Relaxed structures: P63/mmc RhTe(10-10) on Pnma Cr3C2(001)

4 cells of RhTe(10-10) on 6 of Cr3C2(001), with [0001] along [010]; the film is strained by +1.7% and −2.0% in the plane and +0.2% along its normal. The learned potential PET-MAD placed the film on the substrate, for up to three pairs of terminations. DFT then relaxed up to 6 Å on each side of the interface, with the rest of the substrate held and the rest of the film rigid, and the same atoms of each slab alone.

The interface (48 C, 72 Cr, 32 Rh and 32 Te atoms), relaxed in r2SCAN+rVV10:
184
Lattice="5.5796 0 0 0 16.2962 0 0 0 38.4" pbc="T T F"
C 2.088 3.154 7.103
C 4.878 3.154 7.103
C 2.088 8.586 7.103
C 4.878 8.586 7.103
C 2.088 14.018 7.103
C 4.878 14.018 7.103
Cr 0.694 1.8 7.263
Cr 3.484 1.8 7.263
Cr 0.694 7.232 7.263
Cr 3.484 7.232 7.263
Cr 0.694 12.664 7.263
Cr 3.484 12.664 7.263
Cr 0.695 4.395 7.645
Cr 3.485 4.395 7.645
Cr 0.695 9.827 7.645
Cr 3.485 9.827 7.645
Cr 0.695 15.259 7.645
Cr 3.485 15.259 7.645
C 2.09 0.463 7.833
C 4.88 0.463 7.833
C 2.09 5.895 7.833
C 4.88 5.895 7.833
C 2.09 11.328 7.833
C 4.88 11.328 7.833
Cr 2.092 2.804 9.191
Cr 4.882 2.804 9.191
Cr 2.092 8.236 9.191
Cr 4.882 8.236 9.191
Cr 2.092 13.668 9.191
Cr 4.882 13.668 9.191
Cr 0.694 0.763 9.408
Cr 3.484 0.763 9.408
Cr 0.694 6.195 9.408
Cr 3.484 6.195 9.408
Cr 0.694 11.627 9.408
Cr 3.484 11.627 9.408
C 0.697 4.19 9.637
C 3.486 4.19 9.637
C 0.697 9.622 9.637
C 3.486 9.622 9.637
C 0.697 15.054 9.637
C 3.486 15.054 9.637
C 2.091 1.323 10.77
C 4.88 1.323 10.77
C 2.091 6.755 10.77
C 4.88 6.755 10.77
C 2.091 12.187 10.77
C 4.88 12.187 10.77
Cr 2.09 4.733 10.991
Cr 4.88 4.733 10.991
Cr 2.09 10.165 10.991
Cr 4.88 10.165 10.991
Cr 2.09 15.597 10.991
Cr 4.88 15.597 10.991
Cr 0.695 2.659 11.368
Cr 3.485 2.659 11.368
Cr 0.695 8.091 11.368
Cr 3.485 8.091 11.368
Cr 0.695 13.523 11.368
Cr 3.485 13.523 11.368
C 0.702 4.933 12.505
C 3.494 4.93 12.507
C 0.693 10.327 12.51
C 3.483 10.333 12.513
C 0.688 15.738 12.515
C 3.479 15.739 12.519
Cr 2.084 0.991 12.789
Cr 4.871 0.996 12.787
Cr 2.103 6.475 12.797
Cr 4.89 6.478 12.797
Cr 2.086 11.885 12.797
Cr 4.873 11.88 12.791
Cr 2.096 3.792 13.335
Cr 4.893 3.795 13.341
Cr 2.079 14.579 13.339
Cr 4.871 14.574 13.335
Cr 2.09 9.207 13.354
Cr 4.879 9.204 13.354
C 0.691 2.237 13.498
C 3.484 2.237 13.5
C 0.708 7.65 13.606
C 3.499 7.644 13.595
C 0.688 13.022 13.618
C 3.474 13.03 13.614
Cr 0.671 16.177 14.726
Cr 3.46 16.174 14.725
Cr 0.725 5.339 14.783
Cr 3.518 5.346 14.801
Cr 0.682 10.837 14.787
Cr 3.481 10.815 14.801
Cr 2.082 2.026 15.03
Cr 4.871 2.038 15.048
Cr 2.095 7.503 15.128
Cr 4.859 12.884 15.144
Cr 4.937 7.5 15.151
Cr 2.079 12.915 15.175
C 2.131 3.997 15.418
C 2.044 9.544 15.448
C 4.882 9.516 15.434
C 2.049 14.884 15.419
C 4.848 14.864 15.411
C 4.892 4.004 15.451
C 0.686 1.334 16.198
C 3.45 1.335 16.196
C 3.548 6.758 16.291
C 0.69 12.241 16.397
C 3.475 12.219 16.374
C 0.767 6.892 16.459
Cr 3.456 8.845 16.586
Cr 0.754 3.336 16.675
Cr 0.633 14.305 16.716
Cr 3.466 14.322 16.698
Cr 3.483 3.265 16.75
Cr 0.678 8.989 16.774
Cr 2.051 0.154 16.882
Cr 4.837 0.172 16.871
Cr 5.022 5.538 16.878
Cr 2.131 5.563 16.852
Cr 2.101 11.035 17.062
Cr 4.908 11.057 17.096
Rh 1.528 7.52 18.466
Rh 1.881 1.937 18.776
Rh 0.852 4.571 18.798
Te 4.649 13.646 18.936
Rh 0.63 15.757 18.895
Rh 3.295 15.862 18.946
Te 4.718 1.782 18.962
Te 3.547 4.881 18.977
Te 4.129 8.727 18.964
Rh 0.894 10.419 19.176
Rh 3.739 11.179 19.52
Rh 5.263 6.699 20.23
Te 1.672 12.414 20.772
Te 1.552 0.536 21.127
Te 1.244 8.59 21.102
Te 1.036 4.633 21.343
Te 4.114 10.754 22.24
Te 4.058 2.547 22.344
Te 4.149 14.724 22.31
Te 3.989 6.644 22.434
Rh 2.656 8.746 23.347
Rh 5.525 0.552 23.43
Rh 2.622 4.575 23.429
Rh 2.64 12.68 23.355
Rh 2.749 0.439 23.486
Rh 5.439 8.635 23.483
Rh 5.452 12.737 23.514
Rh 5.379 4.541 23.6
Te 1.254 2.547 24.595
Te 1.254 6.621 24.595
Te 1.254 10.695 24.595
Te 1.254 14.769 24.595
Te 4.046 0.509 25.773
Te 4.046 4.583 25.773
Te 4.046 8.657 25.773
Te 4.046 12.731 25.773
Rh 2.65 2.55 26.945
Rh 5.436 2.541 26.946
Rh 2.65 6.624 26.945
Rh 5.436 6.615 26.946
Rh 2.65 10.698 26.945
Rh 5.436 10.689 26.946
Rh 2.65 14.772 26.945
Rh 5.436 14.763 26.946
Te 1.254 0.507 28.03
Te 1.254 4.581 28.03
Te 1.254 8.655 28.03
Te 1.254 12.729 28.03
Te 4.045 2.541 29.308
Te 4.045 6.615 29.308
Te 4.045 10.69 29.308
Te 4.045 14.764 29.308
Rh 2.612 0.51 30.267
Rh 5.477 0.497 30.266
Rh 2.612 4.584 30.267
Rh 5.477 4.571 30.266
Rh 5.477 8.645 30.266
Rh 2.612 8.658 30.267
Rh 2.612 12.732 30.267
Rh 5.477 12.719 30.266
Te 1.253 2.541 31.493
Te 1.253 6.615 31.493
Te 1.253 10.689 31.493
Te 1.253 14.763 31.493

The strained slab of P63/mmc RhTe(10-10) alone (32 Rh and 32 Te atoms), relaxed in r2SCAN+rVV10:
64
Lattice="5.5796 0 0 0 16.2962 0 0 0 25.92" pbc="T T F"
Te 4.037 0.725 6.725
Te 4.037 4.8 6.724
Te 4.037 8.874 6.724
Te 4.039 12.948 6.724
Rh 2.662 2.76 7.927
Rh 5.412 2.764 7.926
Rh 2.663 6.836 7.926
Rh 5.413 6.836 7.927
Rh 2.663 10.911 7.926
Rh 5.413 10.909 7.926
Rh 2.662 14.983 7.926
Rh 5.412 14.985 7.927
Te 1.247 0.726 8.884
Te 1.248 4.8 8.884
Te 1.248 8.874 8.884
Te 1.248 12.948 8.884
Te 4.037 2.764 10.138
Te 4.038 6.838 10.138
Te 4.038 10.912 10.138
Te 4.037 14.986 10.138
Rh 2.642 0.728 11.239
Rh 5.433 0.726 11.238
Rh 2.642 4.802 11.239
Rh 5.433 4.799 11.239
Rh 2.642 8.877 11.238
Rh 5.433 8.873 11.238
Rh 5.433 12.948 11.237
Rh 2.642 12.95 11.239
Te 1.247 2.764 12.377
Te 1.247 6.838 12.377
Te 1.247 10.912 12.377
Te 1.247 14.986 12.377
Te 4.039 0.726 13.555
Te 4.039 4.8 13.555
Te 4.039 8.874 13.555
Te 4.039 12.948 13.555
Rh 2.643 2.767 14.727
Rh 5.43 2.758 14.728
Rh 2.643 6.841 14.727
Rh 5.43 6.832 14.728
Rh 2.643 10.915 14.727
Rh 5.43 10.906 14.728
Rh 2.643 14.989 14.727
Rh 5.43 14.981 14.728
Te 1.247 0.725 15.813
Te 1.247 4.799 15.813
Te 1.247 8.873 15.813
Te 1.247 12.947 15.813
Te 4.039 2.759 17.09
Te 4.039 6.833 17.09
Te 4.039 10.907 17.09
Te 4.039 14.981 17.09
Rh 2.606 0.727 18.049
Rh 5.47 0.714 18.049
Rh 2.606 4.801 18.049
Rh 5.47 4.788 18.049
Rh 2.606 8.875 18.049
Rh 5.47 8.862 18.049
Rh 2.606 12.95 18.049
Rh 5.47 12.936 18.049
Te 1.246 2.758 19.275
Te 1.246 6.832 19.275
Te 1.246 10.906 19.275
Te 1.246 14.98 19.275

The interface (48 C, 72 Cr, 32 Rh and 32 Te atoms), relaxed in r2SCAN+rVV10:
184
Lattice="5.5796 0 0 0 16.2962 0 0 0 38.4" pbc="T T F"
Cr 0.7 5.384 6.974
Cr 3.489 5.384 6.974
Cr 0.7 10.816 6.974
Cr 3.489 10.816 6.974
Cr 0.7 16.248 6.974
Cr 3.489 16.248 6.974
Cr 2.088 1.985 7.15
Cr 4.878 1.985 7.15
Cr 2.088 7.417 7.15
Cr 4.878 7.417 7.15
Cr 2.088 12.849 7.15
Cr 4.878 12.849 7.15
C 2.094 4.061 7.4
C 4.884 4.061 7.4
C 2.094 9.493 7.4
C 4.884 9.493 7.4
C 2.094 14.925 7.4
C 4.884 14.925 7.4
C 0.695 1.438 8.429
C 3.485 1.438 8.429
C 0.695 6.87 8.429
C 3.485 6.87 8.429
C 0.695 12.302 8.429
C 3.485 12.302 8.429
Cr 0.698 3.42 8.642
Cr 3.488 3.42 8.642
Cr 0.698 8.852 8.642
Cr 3.488 8.852 8.642
Cr 0.698 14.284 8.642
Cr 3.488 14.284 8.642
Cr 2.093 0.064 9.03
Cr 4.882 0.064 9.03
Cr 2.093 5.496 9.03
Cr 4.882 5.496 9.03
Cr 2.093 10.928 9.03
Cr 4.882 10.928 9.03
C 2.093 3.276 10.209
C 4.883 3.276 10.209
C 2.093 8.708 10.209
C 4.883 8.708 10.209
C 2.093 14.14 10.209
C 4.883 14.14 10.209
Cr 0.698 1.73 10.476
Cr 3.487 1.73 10.476
Cr 0.698 7.162 10.476
Cr 3.487 7.162 10.476
Cr 0.698 12.594 10.476
Cr 3.487 12.594 10.476
Cr 0.697 4.431 11.015
Cr 3.487 4.431 11.015
Cr 0.697 9.864 11.015
Cr 3.487 9.864 11.015
Cr 0.697 15.296 11.015
Cr 3.487 15.296 11.015
C 2.093 0.556 11.28
C 4.883 0.556 11.28
C 2.093 5.989 11.28
C 4.883 5.989 11.28
C 2.093 11.421 11.28
C 4.883 11.421 11.28
Cr 4.882 2.8 12.441
Cr 2.093 2.802 12.454
Cr 2.092 8.246 12.454
Cr 4.882 8.247 12.454
Cr 2.092 13.673 12.472
Cr 4.883 13.675 12.463
Cr 0.703 0.735 12.806
Cr 3.483 0.735 12.806
Cr 0.699 6.176 12.801
Cr 3.486 6.176 12.801
Cr 0.701 11.617 12.81
Cr 3.484 11.617 12.81
C 0.697 4.149 13.025
C 3.488 4.149 13.025
C 0.696 9.6 13.043
C 3.489 9.6 13.043
C 0.695 15.023 13.034
C 3.49 15.023 13.034
C 2.092 1.291 14.143
C 4.882 1.302 14.116
C 2.093 6.736 14.136
C 4.882 6.739 14.125
C 4.882 12.209 14.124
C 2.092 12.193 14.152
Cr 2.093 4.714 14.389
Cr 4.882 4.716 14.372
Cr 2.092 10.169 14.403
Cr 4.882 10.2 14.413
Cr 2.093 15.577 14.407
Cr 4.882 15.592 14.412
Cr 0.689 2.646 14.589
Cr 3.496 2.646 14.589
Cr 0.695 8.097 14.586
Cr 3.49 8.097 14.586
Cr 0.685 13.545 14.63
Cr 3.5 13.545 14.63
C 0.703 5.03 15.888
C 3.482 5.03 15.888
C 0.694 10.485 15.938
C 3.491 10.485 15.938
C 0.705 15.868 15.902
C 3.48 15.87 15.902
Cr 4.882 6.498 16.142
Cr 2.093 1.091 16.164
Cr 4.883 1.086 16.219
Cr 2.093 6.516 16.167
Cr 2.092 11.966 16.176
Cr 4.882 11.982 16.252
Cr 2.093 3.693 16.548
Cr 4.882 3.715 16.533
Cr 2.093 9.147 16.545
C 0.703 2.354 16.617
C 3.483 2.354 16.617
C 0.705 7.775 16.602
C 3.481 7.775 16.602
Cr 4.882 9.106 16.557
C 0.714 13.264 16.638
C 3.47 13.264 16.636
Cr 2.093 14.591 16.679
Cr 4.881 14.633 16.705
Te 4.879 0.375 18.776
Te 4.88 12.357 18.919
Te 4.879 4.429 18.982
Te 4.881 8.604 19.098
Rh 0.69 14.592 19.706
Rh 3.485 14.587 19.677
Rh 0.688 2.38 20.074
Rh 3.491 2.38 20.072
Rh 0.686 6.449 20.083
Rh 3.494 6.45 20.081
Rh 0.718 10.529 20.174
Rh 3.462 10.528 20.171
Te 2.09 0.289 20.959
Te 2.091 12.667 21.007
Te 2.09 4.408 21.063
Te 2.09 8.441 21.11
Te 4.878 14.611 22.115
Te 4.879 2.346 22.277
Te 4.878 6.437 22.306
Te 4.878 10.551 22.355
Rh 0.694 0.316 23.343
Rh 3.482 0.318 23.339
Rh 0.69 4.402 23.389
Rh 3.487 4.405 23.391
Rh 0.69 8.47 23.413
Rh 3.487 8.474 23.414
Rh 0.694 12.603 23.364
Rh 3.483 12.607 23.36
Te 2.088 2.375 24.521
Te 2.088 6.449 24.521
Te 2.088 10.523 24.521
Te 2.088 14.597 24.521
Te 4.88 0.337 25.698
Te 4.88 4.411 25.698
Te 4.88 8.485 25.698
Te 4.88 12.559 25.698
Rh 0.691 2.369 26.871
Rh 3.484 2.378 26.87
Rh 0.691 6.443 26.871
Rh 3.484 6.452 26.87
Rh 0.691 10.517 26.871
Rh 3.484 10.526 26.87
Rh 0.691 14.591 26.871
Rh 3.484 14.6 26.87
Te 2.088 0.335 27.956
Te 2.088 4.409 27.956
Te 2.088 8.483 27.956
Te 2.088 12.557 27.956
Te 4.879 2.369 29.234
Te 4.879 6.443 29.234
Te 4.879 10.517 29.234
Te 4.879 14.591 29.234
Rh 0.731 0.325 30.192
Rh 3.447 0.338 30.192
Rh 0.731 4.399 30.192
Rh 3.447 4.412 30.192
Rh 0.731 8.473 30.192
Rh 3.447 8.486 30.192
Rh 0.731 12.547 30.192
Rh 3.447 12.56 30.192
Te 2.087 2.369 31.419
Te 2.087 6.443 31.419
Te 2.087 10.517 31.419
Te 2.087 14.591 31.419
